Relaxed structures from a DFT study of W on Hf's site in HfO2 (P21/c)

They can include metastable forms and reference structures, such as a clean host or a free molecule. Learned potentials proposed many of the starting structures, and made any amorphous part.

A periodic cell (Hf47O96W, charge +2), relaxed in r2SCAN:
144
Lattice="-4.2421 10.3633 -5.2226 4.2421 10.3633 5.2226 11.0983 -5.1817 -5.2226" pbc="T T T"
W 7.761 7.527 -8.934
O 6.28 6.507 -8.053
O 6.641 3.958 -7.725
O 6.73 9.038 -7.739
O 8.431 6.957 -7.108
O 8.49 1.736 -7.017
O 3.401 6.88 -7.035
Hf 5.088 2.798 -6.746
Hf -0.029 7.997 -6.739
Hf 5.08 8.007 -6.734
Hf 7.325 0.214 -6.305
Hf 2.195 5.393 -6.311
Hf 7.315 5.37 -6.298
Hf 2.196 10.588 -6.315
Hf 7.321 10.572 -6.3
O 9.043 9.49 -6.05
O 9.1 -0.852 -6.02
O 3.916 4.302 -6.029
O 9.044 4.339 -6.045
O -1.216 9.526 -5.985
O 3.917 9.498 -6.03
O 5.748 6.507 -5.379
O 10.911 -3.817 -5.293
O 5.757 1.334 -5.336
O 10.868 1.298 -5.331
O 0.627 6.521 -5.336
O 10.838 6.523 -5.34
O 0.606 11.692 -5.328
O 5.738 11.698 -5.326
O 10.853 11.705 -5.337
O 6.245 3.852 -5.116
O 1.108 9.033 -5.1
O 6.228 9.032 -5.118
O 8.063 0.854 -4.399
O 2.942 6.047 -4.416
O 8.07 6.069 -4.444
O 2.924 11.225 -4.407
O 8.052 11.222 -4.417
O -2.237 11.341 -4.34
Hf 9.748 15.302 -4.155
Hf 9.767 -0.218 -4.112
Hf 4.658 4.96 -4.139
Hf 9.777 4.959 -4.128
Hf -0.409 10.13 -4.113
Hf 4.658 10.153 -4.126
Hf 9.778 10.153 -4.129
Hf 6.879 2.374 -3.697
Hf 11.986 2.367 -3.69
Hf 1.772 7.549 -3.708
Hf 6.884 7.561 -3.706
Hf 11.985 7.556 -3.698
Hf 1.762 12.737 -3.704
Hf 6.864 12.731 -3.698
Hf 11.99 12.744 -3.699
O -1.784 13.759 -3.469
O 8.603 -1.719 -3.404
O 3.475 3.461 -3.413
O 8.603 3.454 -3.426
O 3.487 8.635 -3.422
O 8.608 8.641 -3.424
O -1.65 8.686 -3.405
O 3.465 13.831 -3.414
O 8.594 13.809 -3.432
O 10.42 1.222 -2.706
O 5.303 1.258 -2.722
O 5.31 6.441 -2.738
O 10.423 6.43 -2.721
O 0.19 6.454 -2.727
O 0.152 11.628 -2.727
O 5.289 11.622 -2.715
O 10.429 11.623 -2.723
O 5.303 16.81 -2.717
O 5.796 -1.258 -2.489
O 0.67 3.932 -2.456
O 5.797 3.923 -2.506
O 10.915 3.911 -2.496
O 0.686 9.114 -2.507
O 5.803 9.111 -2.504
O 10.923 9.108 -2.493
O 0.58 14.287 -2.524
O 5.786 14.286 -2.494
O 2.492 1.717 -1.783
O 7.615 1.726 -1.798
O 12.727 1.729 -1.793
O 2.506 6.901 -1.8
O 7.622 6.901 -1.813
O 12.733 6.906 -1.799
O 2.47 12.106 -1.794
O 7.617 12.079 -1.807
O 2.493 17.283 -1.793
Hf -0.904 2.795 -1.544
Hf 4.225 2.801 -1.529
Hf 9.337 2.805 -1.514
Hf -0.884 7.982 -1.521
Hf 4.238 7.993 -1.533
Hf 9.338 7.993 -1.52
Hf -0.879 13.163 -1.496
Hf 4.214 13.173 -1.515
Hf 1.308 0.194 -1.128
Hf 1.354 5.419 -1.097
Hf 6.45 5.393 -1.099
Hf 11.541 5.396 -1.089
Hf 1.329 10.578 -1.085
Hf 6.44 10.581 -1.084
Hf 1.321 15.769 -1.089
O 3.046 4.307 -0.8
O 8.165 4.313 -0.808
O 13.295 4.334 -0.823
O 3.048 9.5 -0.823
O 8.161 9.492 -0.8
O 3.034 14.686 -0.81
O 4.849 6.491 -0.112
O 9.985 6.518 -0.107
O 4.86 11.695 -0.105
O 5.358 3.841 0.109
O 10.477 3.852 0.116
O 0.238 9.013 0.11
O 5.356 9.014 0.104
O 10.488 9.032 0.116
O 0.25 14.208 0.108
O 5.347 14.212 0.128
O 0.257 19.408 0.11
O 0.315 3.718 0.235
O 2.059 6.016 0.828
O 7.179 6.055 0.803
O 12.309 6.06 0.803
O 2.049 11.214 0.815
O 7.179 11.236 0.814
O 2.063 16.424 0.809
Hf 3.8 4.993 1.059
Hf 8.899 4.967 1.094
Hf 3.78 10.141 1.074
Hf 8.904 10.148 1.089
Hf 3.783 15.337 1.09
Hf 6.014 7.556 1.519
Hf 11.114 7.555 1.528
Hf 6.003 12.737 1.529
O 2.617 8.616 1.786
O 7.718 8.657 1.823
O 2.615 13.814 1.799
O 4.438 6.443 2.49
O 4.418 11.612 2.508
O 4.925 9.115 2.715
Hf 3.351 7.98 3.689

A periodic cell (Hf47O96W, charge +1, net moment 1 μB), relaxed in r2SCAN:
144
Lattice="-4.2421 10.3633 -5.2226 4.2421 10.3633 5.2226 11.0983 -5.1817 -5.2226" pbc="T T T"
Hf 7.749 7.547 -8.922
O 6.132 6.484 -7.932
O 6.659 3.952 -7.729
O 6.594 9.069 -7.672
O 8.48 1.724 -7.019
O 3.501 6.9 -6.996
O 8.484 6.905 -7.033
W 5.076 8.024 -6.76
Hf 5.097 2.809 -6.749
Hf -0.02 7.99 -6.739
Hf 7.305 0.217 -6.312
Hf 2.205 5.385 -6.291
Hf 7.289 5.423 -6.321
Hf 2.178 10.587 -6.325
Hf 7.322 10.591 -6.302
O 3.981 9.444 -6.069
O 9.014 -0.887 -6.003
O 3.911 4.304 -6.028
O 9.014 4.327 -6.04
O -1.187 9.5 -6.034
O 9.026 9.496 -6.033
O 5.659 6.562 -5.388
O 10.853 -3.847 -5.328
O 5.743 1.34 -5.333
O 10.841 1.335 -5.33
O 0.626 6.52 -5.335
O 10.844 6.516 -5.338
O 0.636 11.693 -5.343
O 5.735 11.689 -5.333
O 10.848 11.697 -5.335
O 6.193 8.998 -5.158
O 6.223 3.864 -5.112
O 1.131 9.032 -5.113
O 8.042 0.851 -4.403
O 2.928 6.044 -4.409
O 8.005 6.042 -4.419
O -2.177 11.23 -4.411
O 2.951 11.207 -4.439
O 8.033 11.213 -4.406
Hf 9.773 -0.194 -4.14
Hf 4.648 4.962 -4.133
Hf 9.757 4.967 -4.143
Hf -0.454 10.144 -4.131
Hf 9.774 10.144 -4.133
Hf 4.671 10.153 -4.112
Hf 9.765 15.335 -4.137
Hf 6.87 2.38 -3.701
Hf 11.992 2.383 -3.698
Hf 1.758 7.558 -3.693
Hf 6.866 7.558 -3.702
Hf 11.987 7.554 -3.701
Hf 1.77 12.731 -3.705
Hf 6.875 12.74 -3.693
Hf 11.986 12.739 -3.703
O 8.595 3.45 -3.423
O 3.482 3.458 -3.417
O -1.632 8.638 -3.423
O 3.486 8.642 -3.43
O 8.586 8.635 -3.429
O -1.648 13.836 -3.415
O 3.49 13.811 -3.427
O 8.594 13.82 -3.425
O 8.624 -1.744 -3.345
O 5.304 1.248 -2.717
O 10.432 1.24 -2.721
O 0.186 6.44 -2.718
O 5.305 6.434 -2.736
O 10.406 6.437 -2.729
O 0.19 11.622 -2.731
O 5.303 11.616 -2.719
O 10.412 11.626 -2.726
O 5.374 16.804 -2.706
O 5.818 -1.266 -2.491
O 0.677 3.924 -2.489
O 5.798 3.917 -2.496
O 10.901 3.925 -2.499
O 0.679 9.108 -2.498
O 5.804 9.112 -2.51
O 10.899 9.11 -2.499
O 0.683 14.284 -2.503
O 5.793 14.288 -2.492
O 2.5 1.726 -1.798
O 7.629 1.696 -1.808
O 12.727 1.734 -1.793
O 2.503 6.909 -1.799
O 7.609 6.907 -1.804
O 12.723 6.904 -1.802
O 2.507 12.079 -1.813
O 7.615 12.092 -1.797
O 2.512 17.263 -1.804
Hf -0.895 2.805 -1.518
Hf 4.217 2.814 -1.519
Hf 9.338 2.806 -1.522
Hf -0.902 7.998 -1.522
Hf 4.223 7.989 -1.525
Hf 9.331 7.985 -1.528
Hf -0.889 13.172 -1.527
Hf 4.22 13.172 -1.519
Hf 1.325 0.215 -1.09
Hf 1.325 5.403 -1.084
Hf 6.442 5.395 -1.087
Hf 11.549 5.397 -1.092
Hf 1.324 10.581 -1.088
Hf 6.445 10.583 -1.081
Hf 1.325 15.761 -1.089
O 3.045 4.319 -0.807
O 8.163 4.308 -0.807
O 13.273 4.322 -0.806
O 3.048 9.496 -0.812
O 8.171 9.503 -0.812
O 3.046 14.675 -0.806
O 4.874 6.516 -0.116
O 9.977 6.516 -0.109
O 4.871 11.706 -0.108
O 5.358 3.844 0.115
O 10.474 3.844 0.115
O 0.242 3.856 0.137
O 0.233 9.031 0.113
O 5.364 9.029 0.108
O 10.483 9.02 0.122
O 0.243 14.21 0.111
O 5.368 14.223 0.114
O 0.245 19.393 0.11
O 7.19 6.045 0.813
O 2.065 6.055 0.812
O 12.289 6.06 0.816
O 2.067 11.234 0.805
O 7.18 11.226 0.818
O 2.063 16.415 0.809
Hf 3.788 4.968 1.09
Hf 8.906 4.96 1.09
Hf 3.789 10.148 1.086
Hf 8.9 10.145 1.088
Hf 3.783 15.332 1.094
Hf 6.008 7.554 1.521
Hf 11.11 7.557 1.515
Hf 6 12.738 1.529
O 2.612 8.645 1.805
O 7.745 8.626 1.799
O 2.605 13.828 1.812
O 4.436 6.44 2.499
O 4.428 11.619 2.503
O 4.932 9.106 2.721
Hf 3.356 7.994 3.701

A periodic cell (Hf47O96W, net moment 2 μB), relaxed in r2SCAN:
144
Lattice="-4.2421 10.3633 -5.2226 4.2421 10.3633 5.2226 11.0983 -5.1817 -5.2226" pbc="T T T"
Hf 7.744 7.556 -8.918
O 6.146 6.455 -7.929
O 6.663 3.938 -7.723
O 6.681 9.096 -7.728
O 8.484 1.72 -7.02
O 3.422 6.922 -6.995
O 8.49 6.904 -7.029
W 5.12 7.992 -6.773
Hf 5.095 2.809 -6.747
Hf -0.021 7.992 -6.74
Hf 7.307 0.215 -6.306
Hf 2.213 5.406 -6.304
Hf 7.294 5.419 -6.31
Hf 2.213 10.568 -6.312
Hf 7.304 10.576 -6.316
O 9.019 -0.885 -6.005
O 3.92 4.313 -6.033
O 9.023 4.32 -6.034
O -1.196 9.499 -6.035
O 3.924 9.489 -6.039
O 9.037 9.504 -6.041
O 10.849 -3.846 -5.327
O 5.739 1.334 -5.336
O 10.847 1.335 -5.331
O 0.623 6.517 -5.336
O 5.709 6.522 -5.333
O 10.85 6.517 -5.335
O 0.628 11.696 -5.334
O 5.737 11.694 -5.338
O 10.849 11.699 -5.334
O 6.219 8.998 -5.165
O 6.229 3.85 -5.11
O 1.112 9.027 -5.106
O 8.047 0.86 -4.403
O 2.924 6.034 -4.398
O 8.038 6.045 -4.412
O -2.181 11.223 -4.409
O 2.939 11.219 -4.412
O 8.036 11.212 -4.407
Hf 4.651 10.128 -4.153
Hf 9.777 -0.209 -4.127
Hf 4.657 4.968 -4.133
Hf 9.767 4.965 -4.138
Hf -0.455 10.148 -4.134
Hf 9.768 10.144 -4.135
Hf 9.766 15.33 -4.131
Hf 6.872 2.376 -3.698
Hf 11.989 2.378 -3.697
Hf 1.758 7.556 -3.697
Hf 6.863 7.552 -3.707
Hf 11.987 7.556 -3.698
Hf 1.764 12.734 -3.702
Hf 6.869 12.731 -3.699
Hf 11.987 12.737 -3.699
O 3.487 3.448 -3.424
O 8.599 3.454 -3.423
O -1.631 8.635 -3.422
O 3.476 8.635 -3.415
O 8.593 8.631 -3.432
O -1.627 13.815 -3.429
O 3.489 13.816 -3.428
O 8.595 13.815 -3.426
O 8.609 -1.714 -3.35
O 5.303 1.253 -2.725
O 10.417 1.255 -2.722
O 0.187 6.437 -2.721
O 5.299 6.436 -2.72
O 10.413 6.438 -2.724
O 0.191 11.62 -2.725
O 5.3 11.614 -2.727
O 10.413 11.621 -2.725
O 5.336 16.806 -2.716
O 5.795 -1.258 -2.496
O 0.681 3.926 -2.497
O 5.797 3.927 -2.497
O 10.908 3.928 -2.497
O 0.679 9.108 -2.495
O 5.8 9.105 -2.518
O 10.903 9.108 -2.496
O 0.683 14.289 -2.5
O 5.797 14.293 -2.496
O 2.498 1.727 -1.796
O 7.61 1.736 -1.796
O 12.723 1.731 -1.794
O 2.497 6.912 -1.791
O 7.61 6.908 -1.802
O 12.727 6.906 -1.8
O 2.501 12.09 -1.802
O 7.612 12.091 -1.798
O 2.504 17.268 -1.801
Hf -0.891 2.808 -1.52
Hf 4.226 2.804 -1.521
Hf 9.335 2.809 -1.521
Hf -0.897 7.995 -1.521
Hf 4.222 7.99 -1.524
Hf 9.331 7.987 -1.525
Hf -0.891 13.171 -1.526
Hf 4.227 13.171 -1.525
Hf 1.324 0.218 -1.086
Hf 1.326 5.399 -1.086
Hf 6.439 5.398 -1.085
Hf 11.549 5.402 -1.086
Hf 1.326 10.583 -1.088
Hf 6.438 10.58 -1.094
Hf 1.325 15.761 -1.087
O 3.052 4.32 -0.814
O 8.167 4.323 -0.81
O 13.272 4.321 -0.807
O 3.049 9.501 -0.81
O 8.166 9.502 -0.816
O 3.048 14.678 -0.811
O 4.868 6.517 -0.109
O 9.98 6.519 -0.108
O 4.868 11.699 -0.113
O 0.247 3.85 0.113
O 5.362 3.846 0.113
O 10.474 3.846 0.115
O 0.242 9.03 0.114
O 5.362 9.028 0.106
O 10.479 9.025 0.123
O 0.246 14.21 0.114
O 5.363 14.212 0.112
O 0.243 19.392 0.113
O 2.061 6.044 0.817
O 7.182 6.046 0.816
O 12.294 6.061 0.817
O 2.066 11.231 0.812
O 7.175 11.223 0.811
O 2.064 16.411 0.811
Hf 3.788 4.964 1.088
Hf 8.906 4.966 1.09
Hf 3.789 10.148 1.087
Hf 8.899 10.147 1.089
Hf 3.789 15.329 1.087
Hf 6.004 7.555 1.524
Hf 11.118 7.563 1.539
Hf 6.006 12.738 1.524
O 2.613 8.639 1.801
O 7.73 8.633 1.799
O 2.607 13.827 1.809
O 4.43 6.438 2.501
O 4.429 11.62 2.501
O 4.925 9.108 2.723
Hf 3.35 7.991 3.702
